Relaxed structures from a DFT study of perovskite SrTiO3 with 1 Zr for Ti in 4 formula units; (110) film at +2% biaxial strain

They can include metastable forms, forms that only their symmetry keeps from distorting, and reference structures, such as a clean host or a free molecule. Many lattices were held, and may come from another functional. Learned potentials proposed many of the starting structures, and made any amorphous part.

A crystal, started in the perovskite structure (12 O, 4 Sr, 3 Ti and 1 Zr atoms), loosely relaxed in PBEsol while clamped as a (110) film:
20
Lattice="3.8958 3.8784 -0.0115 4.0262 -4.0262 0 0 0 -8.0524" pbc="T T T"
O 5.923 -1.963 -8.032
Ti 5.953 -2.096 -6.183
O 2.337 0.002 -6.176
Zr 5.893 1.851 -6.067
O 3.865 2.236 -6.064
O 4.059 -2.431 -6.003
O 5.623 -0.205 -5.845
Sr 7.849 -0.153 -4.051
Sr 3.89 -0.05 -3.988
O 2 1.728 -3.957
O 1.99 -1.897 -3.946
O 6.052 -0.179 -2.159
Ti 5.898 -2.055 -2.137
O 4.015 -2.013 -2.036
O 3.95 1.749 -1.964
Ti 5.824 1.911 -2.029
O 1.914 -0.096 -1.829
Sr 3.952 -0.097 -0.125
Sr 7.874 -0.131 -0.123
O 5.963 1.643 -0.073

A crystal, started in the perovskite structure (12 O, 4 Sr, 3 Ti and 1 Zr atoms), relaxed in r2SCAN+rVV10 while clamped as a (110) film:
20
Lattice="3.8934 3.8982 -0.0123 4.032 -4.032 0 0 0 -8.0639" pbc="T T T"
O 4.067 -1.739 -6.228
O 6.292 -0.179 -6.138
Zr 5.901 1.883 -6.066
O 1.628 0.02 -6.03
O 3.863 1.557 -5.974
Ti 5.967 -2.077 -5.94
O 5.867 -2.028 -4.082
O 2.173 -2.103 -3.986
Sr 7.889 -0.108 -3.954
Sr 3.959 -0.072 -3.948
O 3.961 1.959 -2.191
O 2.092 -0.07 -2.114
Ti 1.95 -1.949 -2.032
O 5.893 -0.137 -2.001
O 4.039 -2.16 -1.933
Ti 5.923 -2.026 -1.927
Sr 3.927 -0.022 -0.072
O 2.092 1.864 -0.1
O 5.8 1.917 -0.112
Sr 4.022 -3.987 -0.022

A crystal, started in the perovskite structure (12 O, 4 Sr, 3 Ti and 1 Zr atoms), relaxed in LDA while clamped as a (110) film:
20
Lattice="3.8377 3.8494 -0.0187 3.9863 -3.9863 0 0 0 -7.9727" pbc="T T T"
O 4.017 -1.699 -6.198
O 6.237 -0.181 -6.1
Zr 5.825 1.856 -6.004
Ti 5.896 -2.057 -5.883
O 1.566 0.018 -5.933
O 3.805 1.5 -5.884
O 5.762 -1.972 -4.03
O 2.176 -2.103 -3.941
Sr 3.919 -0.083 -3.898
Sr 7.791 -0.113 -3.911
O 3.893 1.941 -2.2
O 2.06 -0.057 -2.119
Ti 1.948 -1.941 -2.008
O 5.806 -0.126 -1.954
O 3.975 -2.131 -1.885
Ti 5.873 -2.02 -1.914
Sr 3.889 -0.024 -0.087
O 2.087 1.812 -0.091
O 5.679 1.928 -0.116
Sr 3.995 -3.944 -0.024
